Relaxed structures from a DFT study of an O vacancy near the interface of SiO2 on Si(110)

They can include metastable forms and reference structures, such as a clean host or a free molecule. Learned potentials proposed many of the starting structures, and made any amorphous part.

A periodic cell (H12O145Si304, charge +1, net moment 1 μB), relaxed in HSE06:
461
Lattice="10.8886 11.5491 0 -10.8886 11.5491 0 -0.1241 0.8352 31.0585" pbc="T T T"
Si 1.507 4.094 0.541
Si -2.989 6.093 0.645
Si -9.38 11.825 0.636
Si 7.935 13.709 0.64
Si 1.512 15.587 0.601
Si 2.846 6.048 0.681
Si 1.416 7.902 0.674
Si 2.728 9.853 0.738
Si 1.522 11.854 0.67
Si -2.965 13.715 0.65
Si -2.94 17.628 0.654
Si -4.263 8.048 0.85
Si -2.863 9.937 0.804
Si 8.106 9.874 0.802
Si 6.669 11.728 0.805
Si -4.284 11.779 0.845
Si -8.002 13.743 0.765
Si 2.934 13.723 0.83
Si 2.863 17.508 0.836
Si 1.581 19.442 0.766
Si 6.674 8.024 0.887
Si -8.088 9.888 0.858
Si -4.225 15.681 0.86
Si 6.662 15.668 0.885
Si -1.384 2.193 2.448
Si 0.011 4.119 2.434
Si -1.393 6.044 2.441
Si 0.01 0.287 2.504
Si -0.004 11.832 2.511
Si -1.402 13.732 2.464
Si 0.008 15.64 2.468
Si -1.376 17.574 2.454
Si -0.024 19.501 2.517
Si -0.022 7.955 2.551
Si -1.374 9.895 2.619
Si -1.354 21.453 2.641
Si 4.056 6.037 2.701
Si 4.003 9.874 2.715
Si -5.5 7.988 2.809
Si 5.376 7.981 2.801
Si -6.845 9.898 2.815
Si -5.526 11.822 2.799
Si 5.393 11.765 2.758
Si 4.095 13.723 2.828
Si -6.852 13.753 2.791
Si 5.435 15.635 2.84
Si -5.502 15.667 2.789
Si 4.123 17.552 2.784
Si 1.274 4.128 4.473
Si -2.691 6.035 4.469
Si 1.291 7.961 4.529
Si -9.599 11.829 4.517
Si 1.286 11.817 4.518
Si -2.705 13.746 4.477
Si 8.201 13.726 4.47
Si 1.294 15.656 4.487
Si -2.702 17.584 4.465
Si 1.298 19.502 4.509
Si 2.644 6.041 4.56
Si -4.044 7.961 4.619
Si 6.829 7.96 4.615
Si -8.266 9.894 4.634
Si -2.707 9.898 4.569
Si 2.635 9.891 4.591
Si 8.186 9.885 4.578
Si -4.06 11.824 4.605
Si 6.831 11.804 4.59
Si 2.642 13.732 4.629
Si -8.263 13.757 4.621
Si -4.061 15.667 4.602
Si 6.868 15.653 4.639
Si 2.65 17.579 4.588
Si -1.381 2.186 6.434
Si -0.039 4.12 6.43
Si -1.383 6.047 6.434
Si -1.385 13.743 6.434
Si -0.032 15.667 6.436
Si -1.388 17.588 6.429
Si -0.031 0.266 6.466
Si 4.052 6.04 6.459
Si -5.466 7.963 6.499
Si -0.031 7.967 6.475
Si 5.422 7.963 6.5
Si -6.834 9.892 6.503
Si -1.38 9.893 6.498
Si 4.055 9.891 6.477
Si -5.472 11.823 6.49
Si -0.034 11.82 6.466
Si 5.425 11.815 6.482
Si 4.06 13.741 6.503
Si -6.836 13.752 6.492
Si -5.461 15.671 6.491
Si 5.433 15.662 6.503
Si 4.06 17.584 6.48
Si -0.03 19.506 6.46
Si -1.374 21.435 6.502
Si 1.339 4.121 8.353
Si -2.758 6.047 8.357
Si 2.703 6.043 8.385
Si -4.118 7.969 8.424
Si 1.348 7.969 8.388
Si 6.77 7.967 8.423
Si -8.183 9.89 8.425
Si -2.76 9.894 8.402
Si 2.707 9.894 8.409
Si 8.132 9.889 8.403
Si -9.539 11.818 8.381
Si -4.118 11.821 8.408
Si 1.346 11.819 8.382
Si 6.776 11.816 8.403
Si -8.188 13.747 8.406
Si -2.756 13.745 8.358
Si 2.703 13.744 8.413
Si 8.134 13.741 8.356
Si -4.113 15.67 8.408
Si 1.342 15.668 8.361
Si 6.778 15.668 8.418
Si -2.756 17.595 8.357
Si 2.707 17.59 8.398
Si 1.348 19.513 8.381
Si -1.384 2.194 10.272
Si -0.031 4.125 10.271
Si 4.059 6.048 10.309
Si -1.386 6.053 10.271
Si -0.019 7.973 10.311
Si -1.381 9.894 10.308
Si 4.059 9.894 10.34
Si -10.913 11.818 10.297
Si -5.474 11.82 10.328
Si -0.025 11.818 10.3
Si 5.417 11.818 10.323
Si -6.832 13.747 10.325
Si -1.385 13.744 10.274
Si 4.058 13.744 10.331
Si -5.473 15.672 10.325
Si -0.03 15.673 10.278
Si 5.417 15.67 10.333
Si -1.386 17.6 10.273
Si 4.063 17.596 10.32
Si -0.018 19.518 10.306
Si -1.379 21.441 10.307
Si -5.469 7.972 10.353
Si 5.419 7.971 10.35
Si -6.829 9.894 10.352
Si 1.329 4.132 12.197
Si -2.744 6.055 12.195
Si 2.694 6.053 12.219
Si 1.334 7.977 12.248
Si -2.731 9.897 12.233
Si 8.158 9.894 12.229
Si -9.559 11.814 12.229
Si -4.099 11.811 12.232
Si 1.329 11.813 12.232
Si 6.79 11.809 12.229
Si -8.213 13.746 12.225
Si -2.749 13.744 12.195
Si 2.676 13.745 12.23
Si 8.14 13.743 12.193
Si -4.101 15.675 12.231
Si 1.33 15.679 12.203
Si 6.79 15.675 12.236
Si -2.744 17.603 12.197
Si 2.695 17.601 12.227
Si 1.335 19.524 12.246
Si -4.1 7.984 12.273
Si 6.787 7.982 12.271
Si -8.193 9.898 12.272
Si 2.697 9.898 12.266
Si -1.368 2.193 14.089
Si -0.03 4.126 14.114
Si -1.387 6.063 14.107
Si 4.081 6.072 14.119
Si -5.471 11.824 14.143
Si 5.418 11.821 14.14
Si -6.82 13.733 14.113
Si -1.368 13.742 14.092
Si 4.069 13.732 14.117
Si -5.482 15.665 14.137
Si -0.027 15.674 14.121
Si 5.407 15.663 14.141
Si -1.387 17.61 14.112
Si 4.084 17.619 14.125
Si -5.473 7.997 14.202
Si -0.021 7.979 14.181
Si 5.416 7.995 14.201
Si -6.85 9.905 14.218
Si -1.39 9.893 14.167
Si 4.038 9.904 14.214
Si -0.024 11.817 14.159
Si -0.021 19.525 14.179
Si -1.389 21.439 14.159
Si -0.025 23.365 14.153
Si 1.462 4.109 15.937
Si 1.464 15.657 15.946
Si -2.82 6.057 15.964
Si 2.712 6.072 16.011
Si -2.816 9.91 16.046
Si 8.073 9.905 16.034
Si 6.783 11.854 16.047
Si -2.681 13.753 16.019
Si 8.205 13.752 16.015
Si -4.103 15.646 16.036
Si 6.786 15.646 16.037
Si -2.818 17.605 15.972
Si 2.718 17.618 16.018
Si 1.298 7.973 16.145
Si -9.565 11.851 16.088
Si -4.107 11.858 16.052
Si 1.327 11.851 16.094
Si -8.12 13.717 16.05
Si 2.774 13.715 16.057
Si 1.302 19.517 16.141
Si -4.185 7.992 16.183
Si 6.703 7.989 16.184
Si -8.223 9.902 16.165
Si 2.669 9.903 16.164
Si 0.173 4.2 17.832
Si -1.388 5.946 17.776
Si 0.177 15.749 17.844
Si -1.387 17.49 17.789
Si -1.256 2.34 17.909
Si 4.03 5.987 17.944
Si -1.251 13.887 17.915
Si -1.474 21.513 17.932
Si -0.222 7.972 17.985
Si -1.48 9.978 17.95
Si -5.437 11.802 17.996
Si -0.048 11.83 18.026
Si 5.461 11.796 17.995
Si -6.768 13.737 17.99
Si 4.13 13.733 17.996
Si -5.433 15.662 17.986
Si 5.463 15.66 17.991
Si 4.037 17.533 17.952
Si -0.212 19.516 17.983
Si -0.057 23.378 18.015
Si -5.612 7.946 18.148
Si 5.275 7.943 18.149
Si -6.909 9.983 18.153
Si 3.984 9.982 18.153
O -2.303 5.524 19.088
O -2.287 14.316 19.127
O 8.607 14.322 19.128
O -2.296 17.063 19.105
H -7.673 13.749 19.177
H 3.227 13.744 19.184
O 0.993 4.343 19.27
O 3.087 5.944 19.289
O -2.355 10.122 19.349
O 8.531 10.079 19.325
O -4.475 11.712 19.331
O 6.434 11.703 19.323
O 0.997 15.899 19.282
O 3.104 17.482 19.302
O -10.042 11.622 19.378
O 0.854 11.619 19.388
O -4.515 15.68 19.362
O 6.379 15.682 19.37
O -7.777 10.296 19.537
O 3.119 10.297 19.535
O -4.811 7.685 19.586
O 6.066 7.67 19.587
Si -2.926 4.153 19.683
Si -2.934 15.693 19.688
Si 1.895 5.339 20.179
Si 7.437 10.832 20.235
Si 1.905 16.889 20.191
Si 0.269 7.925 20.266
Si -9.145 10.674 20.332
Si 1.753 10.665 20.34
Si -3.463 10.863 20.253
Si 0.278 19.478 20.266
O 1.046 9.269 20.728
O 1.033 20.835 20.745
O 1.026 6.57 20.757
O 1.051 18.134 20.761
H -1.049 7.943 20.926
H -1.043 19.483 20.919
Si -4.784 8.2 21.108
Si 6.104 8.182 21.112
O -4.226 9.713 21.099
O 6.664 9.697 21.087
O -2.585 4.17 21.238
O -2.616 15.688 21.247
O 8.116 11.85 21.291
O -2.822 11.897 21.317
O 2.495 4.531 21.429
O 2.497 16.084 21.448
O 1.919 11.445 21.736
O -8.986 11.472 21.726
O -6.266 8.239 21.78
O 4.632 8.232 21.796
O -3.932 7.23 22.106
O -3.909 18.754 22.083
O 3.049 13.646 22.299
O -7.813 13.67 22.316
O -5.944 15.532 22.34
O 4.947 15.49 22.32
Si 3.349 15.219 22.479
Si -7.539 15.255 22.488
Si -2.168 4.618 22.706
O 6.642 13.547 22.728
Si -2.171 16.154 22.703
O -1.726 6.182 22.818
Si -3.201 12.391 22.806
Si 7.728 12.364 22.77
O -4.289 13.574 22.808
O -1.7 17.709 22.786
Si 2.058 12.531 22.918
Si -8.813 12.557 22.905
O -0.93 3.734 23.223
O -0.942 15.261 23.219
Si -2.819 7.282 23.296
Si 6.092 14.93 23.331
Si -2.779 18.824 23.259
O 0.716 1.703 23.444
Si -6.467 8.342 23.375
Si 4.458 8.36 23.399
O 0.688 13.235 23.42
Si -4.815 14.985 23.375
O -2.452 20.418 23.398
O -2.525 8.877 23.495
O 9.059 12.821 23.537
O -3.534 4.369 23.561
O -3.895 11.181 23.595
O 7.051 11.17 23.591
O -1.873 12.824 23.588
O -3.531 15.948 23.578
O -7.725 9.273 23.729
O 3.244 9.332 23.776
Si -0.681 2.313 23.955
O 2.923 4.058 24.018
O 4.084 6.899 24.006
O 5.847 8.92 24.033
Si -0.691 13.847 23.964
O 2.953 15.558 24.023
O 4.105 18.421 23.991
O -5.136 8.956 24.08
Si -3.713 9.732 24.224
Si 7.258 9.702 24.181
O -8.173 11.792 24.191
O 2.701 11.825 24.23
H 0.353 21.25 24.194
H 0.497 9.214 24.479
O 0.85 10.074 24.7
Si -8.43 10.302 24.748
O -3.104 6.845 24.847
Si 2.446 10.321 24.775
O 5.359 14.744 24.773
O -5.56 14.861 24.818
O -3.037 18.43 24.831
O 0.895 21.512 24.938
Si 3.922 15.272 25.296
Si -7.017 15.375 25.316
Si 3.563 6.728 25.532
Si 3.561 18.14 25.485
O -0.793 2.566 25.56
O 1.959 6.991 25.635
O -0.766 14.125 25.568
O 1.957 18.333 25.579
O 7.682 9.857 25.728
O -3.401 9.936 25.797
O -0.655 7.165 25.971
O 4.048 16.711 26.038
O -0.613 18.736 25.994
O 3.948 5.254 26.076
Si -2.134 6.489 26.096
O -1.841 16.465 26.126
Si -2.094 18.058 26.093
O -1.874 4.898 26.152
O -7.751 10.139 26.235
O 2.981 10.12 26.297
H -4.765 12.032 26.345
O 3.286 14.185 26.283
O -7.653 14.253 26.274
O -6.646 7.718 26.432
O 4.337 7.854 26.376
H 6.935 12.16 26.543
Si -1.438 3.46 26.743
Si 0.775 7.069 26.732
Si -1.411 15.033 26.74
Si 0.823 18.604 26.698
Si 6.942 10.737 26.878
Si -4.227 10.789 26.899
O 5.439 10.207 27.018
Si -6.799 9.162 27.064
Si 4.131 9.295 27.08
O -2.87 7.058 27.421
O 8.143 14.349 27.445
O -2.719 14.374 27.442
O -2.786 18.621 27.44
O -5.437 9.85 27.451
O 1.186 19.97 27.505
O -9.508 12.865 27.579
O 1.381 12.899 27.608
O 0.88 5.803 27.702
O 0.991 8.349 27.677
Si -8.24 13.858 27.71
Si 2.667 13.858 27.723
O 0.913 17.469 27.826
O -0.404 3.617 27.976
O -0.366 15.239 27.961
O -3.353 11.064 28.209
O 7.694 10.489 28.288
O -0.75 23.044 28.316
O -0.981 12.103 28.422
O 2.218 15.251 28.428
O 2.171 3.648 28.482
O -1.205 9.5 28.501
Si 0.795 4.486 28.604
O 3.873 8.915 28.636
O -7.128 13.076 28.594
O 3.738 13.059 28.635
Si 0.838 16.074 28.621
O -3.599 4.96 28.698
O -7.392 8.75 28.668
Si -10.152 11.945 28.733
O -3.49 16.52 28.733
Si -3.582 6.552 28.768
O -5.13 7.119 28.833
O -9.184 10.64 28.837
Si 0.587 12.158 28.794
Si -3.414 14.924 28.8
Si 7.443 14.915 28.792
Si -3.488 18.116 28.801
Si 1.743 20.606 28.847
Si 0.354 9.223 28.856
O 1.131 10.641 28.938
Si -1.932 10.889 28.904
O -4.937 14.41 28.881
O 5.938 14.368 28.893
O -5.002 18.68 28.887
Si -1.742 21.916 28.97
Si 4.744 7.994 29.647
Si -6.227 7.884 29.717
Si -6.085 13.638 29.695
Si 4.801 13.594 29.72
O -2.734 7.012 30.073
O -2.573 14.483 30.124
O 8.318 14.526 30.108
O -2.61 18.565 30.102
O 0.554 4.854 30.158
O -10.184 12.668 30.179
O 0.743 12.903 30.22
O 0.613 16.379 30.192
O 1.089 20.037 30.18
O 0.459 8.539 30.313
O 3.729 7.003 30.429
O -2.073 10.905 30.504
O 3.673 18.459 30.498
O -5.493 8.96 30.638
H 3.535 10.702 30.648
O 9 10.67 30.556
O 5.522 12.417 30.557
O -5.391 12.465 30.563
O 5.498 8.974 30.68
O -6.911 14.598 30.697
O 4 14.563 30.736
H -7.267 10.702 30.776
H -5.305 16.57 30.785
H 5.558 16.55 30.828

A periodic cell (H12O145Si304), relaxed in HSE06:
461
Lattice="10.8886 11.5491 0 -10.8886 11.5491 0 -0.1241 0.8352 31.0585" pbc="T T T"
Si 1.528 4.096 0.551
Si -9.383 11.868 0.641
Si 1.518 11.866 0.648
Si 7.94 13.713 0.645
Si 1.532 15.641 0.552
Si -2.911 17.64 0.646
Si 2.873 6.045 0.693
Si -2.93 6.087 0.653
Si 1.452 7.903 0.684
Si -8.16 9.871 0.732
Si 2.739 9.87 0.734
Si -2.948 13.711 0.662
Si 2.871 17.595 0.695
Si 1.445 19.448 0.703
Si -2.827 9.929 0.817
Si 8.084 9.899 0.833
Si 6.654 11.751 0.822
Si 2.924 13.75 0.794
Si -7.976 13.751 0.794
Si -4.208 8.037 0.869
Si 6.687 8.025 0.887
Si -4.26 11.769 0.854
Si -4.196 15.689 0.864
Si 6.681 15.683 0.869
Si 0.03 4.119 2.445
Si 0.038 15.666 2.449
Si 0.015 0.297 2.515
Si -1.378 2.201 2.453
Si -1.366 6.043 2.459
Si 0.019 11.845 2.513
Si -1.373 13.75 2.459
Si -1.358 17.591 2.462
Si -0.001 7.96 2.555
Si -1.343 9.908 2.625
Si 0.001 19.51 2.577
Si 4.075 6.036 2.712
Si -6.895 9.885 2.718
Si 4.008 9.883 2.715
Si 4.077 17.587 2.712
Si -1.344 21.457 2.654
Si -5.508 7.995 2.788
Si 5.383 7.987 2.799
Si -5.541 11.798 2.783
Si 5.371 11.791 2.762
Si 4.076 13.75 2.806
Si -6.822 13.76 2.806
Si -5.474 15.673 2.795
Si 5.41 15.67 2.801
Si 1.289 4.127 4.481
Si -2.695 6.045 4.465
Si 1.304 7.964 4.534
Si -9.589 11.832 4.519
Si 1.301 11.829 4.519
Si -2.698 13.745 4.463
Si 8.19 13.745 4.462
Si 1.298 15.673 4.482
Si -2.693 17.591 4.465
Si 1.305 19.512 4.55
Si 2.656 6.042 4.565
Si -4.056 7.971 4.605
Si 6.836 7.968 4.614
Si -8.25 9.897 4.6
Si -2.702 9.899 4.561
Si 2.643 9.896 4.593
Si 8.186 9.899 4.58
Si -4.063 11.819 4.586
Si 6.827 11.819 4.584
Si -8.248 13.757 4.626
Si 2.646 13.751 4.624
Si -4.044 15.671 4.61
Si 6.845 15.672 4.611
Si 2.66 17.591 4.568
Si -1.385 2.195 6.425
Si -0.037 4.125 6.429
Si -1.387 6.051 6.43
Si -1.383 13.744 6.425
Si -0.033 15.672 6.429
Si -1.384 17.597 6.432
Si -0.03 0.275 6.463
Si 4.061 6.042 6.463
Si -5.46 7.97 6.495
Si -0.029 7.968 6.472
Si 5.428 7.967 6.499
Si -6.827 9.898 6.48
Si -1.377 9.896 6.492
Si 4.062 9.896 6.477
Si -5.46 11.825 6.483
Si -0.03 11.822 6.46
Si 5.428 11.825 6.48
Si -6.826 13.752 6.497
Si 4.064 13.751 6.498
Si -5.453 15.672 6.493
Si 5.437 15.671 6.495
Si 4.064 17.591 6.465
Si -0.029 19.515 6.483
Si -1.375 21.445 6.506
Si 1.34 4.123 8.353
Si 2.707 6.045 8.385
Si -2.754 6.05 8.357
Si -4.115 7.972 8.422
Si 1.35 7.97 8.386
Si 6.774 7.971 8.423
Si -8.179 9.896 8.409
Si -2.754 9.895 8.399
Si 2.71 9.895 8.405
Si 8.134 9.895 8.407
Si -9.54 11.822 8.38
Si -4.111 11.822 8.404
Si 1.349 11.821 8.378
Si 6.777 11.822 8.403
Si -8.185 13.749 8.407
Si -2.751 13.746 8.352
Si 2.704 13.749 8.407
Si 8.137 13.746 8.354
Si -4.108 15.671 8.411
Si 1.342 15.672 8.354
Si 6.781 15.672 8.412
Si -2.753 17.598 8.358
Si 2.709 17.594 8.386
Si 1.351 19.519 8.393
Si -1.383 2.195 10.271
Si -0.028 4.125 10.272
Si 4.061 6.048 10.31
Si -1.384 6.053 10.273
Si -5.468 7.973 10.348
Si -0.015 7.972 10.31
Si 5.421 7.972 10.348
Si -6.829 9.895 10.341
Si -1.378 9.893 10.305
Si 4.06 9.895 10.338
Si -10.91 11.819 10.299
Si -5.472 11.82 10.322
Si -0.022 11.818 10.297
Si 5.417 11.82 10.322
Si -6.831 13.746 10.326
Si -1.382 13.744 10.269
Si 4.058 13.746 10.326
Si -5.471 15.671 10.325
Si -0.027 15.675 10.273
Si 5.418 15.671 10.327
Si -1.384 17.602 10.274
Si 4.062 17.598 10.312
Si -0.015 19.521 10.315
Si -1.378 21.443 10.312
Si 1.33 4.13 12.198
Si -2.743 6.053 12.196
Si 2.697 6.05 12.221
Si 1.336 7.974 12.248
Si -2.73 9.894 12.229
Si 8.158 9.894 12.235
Si -9.558 11.811 12.231
Si -4.099 11.809 12.227
Si 1.331 11.812 12.228
Si 6.789 11.809 12.228
Si -8.211 13.744 12.227
Si -2.748 13.742 12.188
Si 2.678 13.744 12.227
Si 8.141 13.742 12.191
Si -4.1 15.674 12.231
Si 1.331 15.68 12.199
Si 6.789 15.673 12.233
Si -2.742 17.602 12.197
Si 2.698 17.601 12.222
Si -4.101 7.982 12.271
Si 6.788 7.981 12.269
Si -8.19 9.897 12.267
Si 2.699 9.897 12.263
Si 1.336 19.524 12.252
Si -1.367 2.189 14.087
Si -0.029 4.122 14.116
Si -1.389 6.058 14.111
Si 4.082 6.067 14.123
Si -5.47 11.818 14.139
Si 5.418 11.819 14.14
Si -6.819 13.729 14.114
Si -1.366 13.738 14.082
Si 4.069 13.73 14.115
Si -5.48 15.66 14.138
Si -0.028 15.672 14.117
Si 5.408 15.661 14.14
Si -1.388 17.608 14.113
Si 4.083 17.617 14.124
Si -5.471 7.992 14.203
Si -0.021 7.973 14.18
Si 5.416 7.992 14.198
Si -6.85 9.9 14.216
Si -1.389 9.888 14.162
Si 4.038 9.9 14.212
Si -0.024 11.813 14.153
Si -0.021 19.523 14.184
Si -1.39 21.437 14.169
Si -0.024 23.361 14.156
Si 1.46 4.102 15.941
Si 1.46 15.653 15.943
Si -2.818 6.051 15.973
Si 2.711 6.064 16.015
Si -2.813 9.902 16.042
Si 8.073 9.903 16.049
Si -4.103 11.851 16.045
Si 6.783 11.852 16.048
Si -2.678 13.746 16.007
Si 8.209 13.747 16.015
Si -4.1 15.639 16.035
Si 6.787 15.64 16.037
Si -2.819 17.6 15.974
Si 2.712 17.615 16.016
Si 1.295 7.963 16.145
Si -9.563 11.845 16.092
Si 1.324 11.845 16.09
Si -8.118 13.711 16.052
Si 2.77 13.711 16.053
Si -4.186 7.985 16.187
Si 6.701 7.985 16.18
Si -8.223 9.895 16.164
Si 2.662 9.895 16.157
Si 1.294 19.514 16.15
Si 0.174 4.192 17.84
Si -1.389 5.934 17.79
Si 0.174 15.742 17.842
Si -1.391 17.483 17.793
Si -1.252 2.329 17.911
Si 4.03 5.973 17.948
Si -1.476 9.963 17.946
Si -1.251 13.876 17.903
Si 4.032 17.525 17.949
Si -0.217 7.96 17.991
Si -5.431 11.791 17.988
Si -0.048 11.819 18.025
Si 5.452 11.79 17.988
Si -6.764 13.726 17.989
Si 4.123 13.727 17.991
Si -5.429 15.651 17.984
Si 5.459 15.652 17.988
Si -0.223 19.512 17.994
Si -1.48 21.519 17.955
Si -0.048 23.371 18.025
Si 5.267 7.937 18.137
Si 3.977 9.975 18.142
Si -5.615 7.935 18.153
Si -6.906 9.975 18.15
O -2.297 5.504 19.105
O -2.3 14.299 19.103
O 8.599 14.306 19.121
O -2.298 17.047 19.108
H -7.665 13.738 19.178
H 3.221 13.739 19.179
O 0.995 4.337 19.276
O 3.104 5.913 19.302
O -2.359 10.093 19.338
O -4.468 11.695 19.319
O 6.408 11.688 19.324
O 0.994 15.888 19.279
O 3.096 17.473 19.297
O 8.537 10.117 19.352
O -10.032 11.617 19.385
O 0.854 11.614 19.386
O -4.517 15.671 19.364
O 6.375 15.671 19.366
O -7.765 10.299 19.532
O 3.12 10.295 19.526
O -4.826 7.661 19.591
O 6.068 7.674 19.57
Si -2.932 4.133 19.691
Si -2.934 15.673 19.684
Si 1.903 5.322 20.192
Si -3.466 10.836 20.244
Si 1.901 16.879 20.191
Si 0.283 7.92 20.273
Si -9.129 10.669 20.342
Si 1.759 10.666 20.34
Si 7.417 10.844 20.255
Si 0.28 19.474 20.274
O 1.054 9.269 20.728
O 1.055 20.821 20.729
O 1.047 6.567 20.759
O 1.042 18.121 20.76
H -1.036 7.934 20.931
H -1.038 19.49 20.932
Si -4.794 8.175 21.117
Si 6.097 8.169 21.1
O -4.237 9.691 21.083
O 6.661 9.684 21.091
O -2.604 4.123 21.247
O -2.599 15.642 21.237
O -2.813 11.871 21.298
O 8.042 11.89 21.314
O 2.485 4.506 21.445
O 2.492 16.071 21.444
O -8.956 11.461 21.729
O 1.937 11.454 21.729
O -6.272 8.211 21.792
O 4.62 8.214 21.776
O -3.919 7.202 22.09
O -3.927 18.716 22.055
O 3.046 13.658 22.339
O -5.954 15.504 22.339
O -7.821 13.645 22.353
O 4.933 15.504 22.352
Si -7.549 15.228 22.507
Si 3.335 15.236 22.508
Si -2.174 4.599 22.706
Si -2.171 16.113 22.698
O -1.716 6.158 22.782
Si -3.203 12.36 22.788
Si 7.684 12.374 22.814
O -4.293 13.541 22.779
O 6.58 13.542 22.843
O -1.715 17.672 22.767
Si -8.829 12.527 22.934
Si 2.067 12.522 22.932
O -0.939 3.721 23.233
O -0.94 15.231 23.227
Si -2.8 18.782 23.234
Si -2.796 7.266 23.275
O 0.688 1.692 23.412
Si -6.461 8.342 23.395
Si 4.452 8.334 23.382
O -2.484 8.859 23.44
O 0.687 13.2 23.438
Si -4.821 14.943 23.363
Si 6.064 14.965 23.391
O -2.468 20.372 23.36
O -3.538 4.38 23.571
O -3.896 11.145 23.562
O 7.043 11.145 23.61
O -1.877 12.797 23.572
O 9.023 12.831 23.56
O -3.537 15.906 23.562
O -7.676 9.319 23.753
O 3.232 9.297 23.765
Si -0.691 2.297 23.961
O 2.929 4.047 24.038
O 4.104 6.87 23.995
O -5.074 8.896 24.033
O 5.839 8.899 24.007
Si -0.697 13.812 23.969
O 2.916 15.604 24.036
O 4.044 18.438 24.014
Si -3.675 9.697 24.193
Si 7.26 9.663 24.156
O -8.228 11.792 24.249
O 2.721 11.798 24.228
H 0.408 20.735 24.538
O 0.791 21.607 24.623
H 0.475 9.211 24.653
O 0.868 10.079 24.735
O -3.041 6.847 24.841
Si -8.503 10.278 24.758
Si 2.468 10.297 24.781
O -5.558 14.808 24.809
O 5.325 14.874 24.838
O -3.074 18.382 24.803
Si -7.001 15.341 25.327
Si 3.865 15.376 25.336
Si 3.616 6.696 25.532
O -0.769 2.547 25.567
O -0.785 14.079 25.573
Si 3.568 18.289 25.559
O 2.016 6.961 25.653
O 7.708 9.771 25.696
O -3.307 9.916 25.748
O 1.982 18.614 25.724
O -0.587 7.159 25.942
O -0.621 18.641 25.883
O -1.814 4.891 26.134
O 4.007 5.225 26.075
Si -2.069 6.485 26.088
O -1.891 16.406 26.106
O 3.931 16.808 26.094
Si -2.111 18.003 26.052
O -8.013 10.028 26.287
O 3.046 10.095 26.285
H -4.189 12.261 26.275
O -7.641 14.234 26.295
O 3.24 14.253 26.296
O 4.4 7.827 26.363
O -6.498 7.863 26.364
Si -1.412 3.451 26.745
Si 0.823 7.05 26.737
H 7.099 12.058 26.66
Si -1.433 14.993 26.74
Si -4.104 10.892 26.781
Si 0.742 18.646 26.76
Si 7.032 10.618 26.901
O 5.502 10.168 27.044
O -5.573 10.296 26.992
Si -6.804 9.288 27.07
Si 4.185 9.263 27.075
O -2.754 7.045 27.437
O 8.154 14.359 27.435
O -2.751 18.586 27.421
O -2.733 14.338 27.457
O -9.504 12.858 27.614
O 1.378 12.884 27.615
O 0.898 5.79 27.715
O 1.042 8.335 27.674
Si -8.229 13.838 27.733
Si 2.652 13.863 27.735
O 0.736 19.964 27.674
O 0.896 17.409 27.763
O -0.384 3.604 27.987
O -0.388 15.206 27.958
O -3.374 10.87 28.219
O 7.82 10.217 28.255
O 9.907 11.894 28.395
O -1.001 12.031 28.39
O 2.195 3.643 28.494
O -1.168 9.434 28.521
O 2.186 15.223 28.486
Si 0.815 4.473 28.617
O -7.034 8.881 28.623
O 3.898 8.884 28.625
O -7.117 13.063 28.619
O 3.756 13.075 28.619
Si 0.808 16.058 28.617
O -3.501 4.963 28.723
O -3.457 16.508 28.744
Si -3.473 6.559 28.793
Si -10.306 12.101 28.79
Si 0.563 12.13 28.783
Si -3.409 14.91 28.813
Si 7.473 14.918 28.795
Si -3.458 18.105 28.792
O -4.984 7.138 28.873
Si 0.396 9.194 28.86
O 1.145 10.627 28.936
Si -1.937 10.806 28.9
O -4.938 14.422 28.9
O 5.953 14.403 28.883
O -4.974 18.664 28.882
Si 0.275 20.829 28.95
Si -1.673 22.067 28.989
O 1.224 22.169 28.996
Si -6.134 7.989 29.637
Si 4.771 7.976 29.647
Si -6.074 13.626 29.713
Si 4.82 13.617 29.704
O -2.605 6.992 30.103
O -2.566 14.466 30.134
O 8.323 14.491 30.117
O -2.586 18.575 30.09
O 0.577 4.852 30.17
O -10.212 12.885 30.208
O 0.695 12.875 30.214
O 0.566 16.394 30.18
O 0.52 8.513 30.316
O 3.759 6.991 30.44
O 3.758 18.548 30.444
O 0.488 20.04 30.35
O -2.057 10.875 30.502
O 5.546 12.44 30.542
O 8.924 10.747 30.564
O -5.357 12.46 30.568
O -5.377 8.986 30.654
O 5.519 8.968 30.672
H -7.326 10.707 30.664
H 3.558 10.71 30.652
O -6.89 14.586 30.723
O 4.015 14.573 30.728
H -5.283 16.571 30.795
H 5.595 16.573 30.8
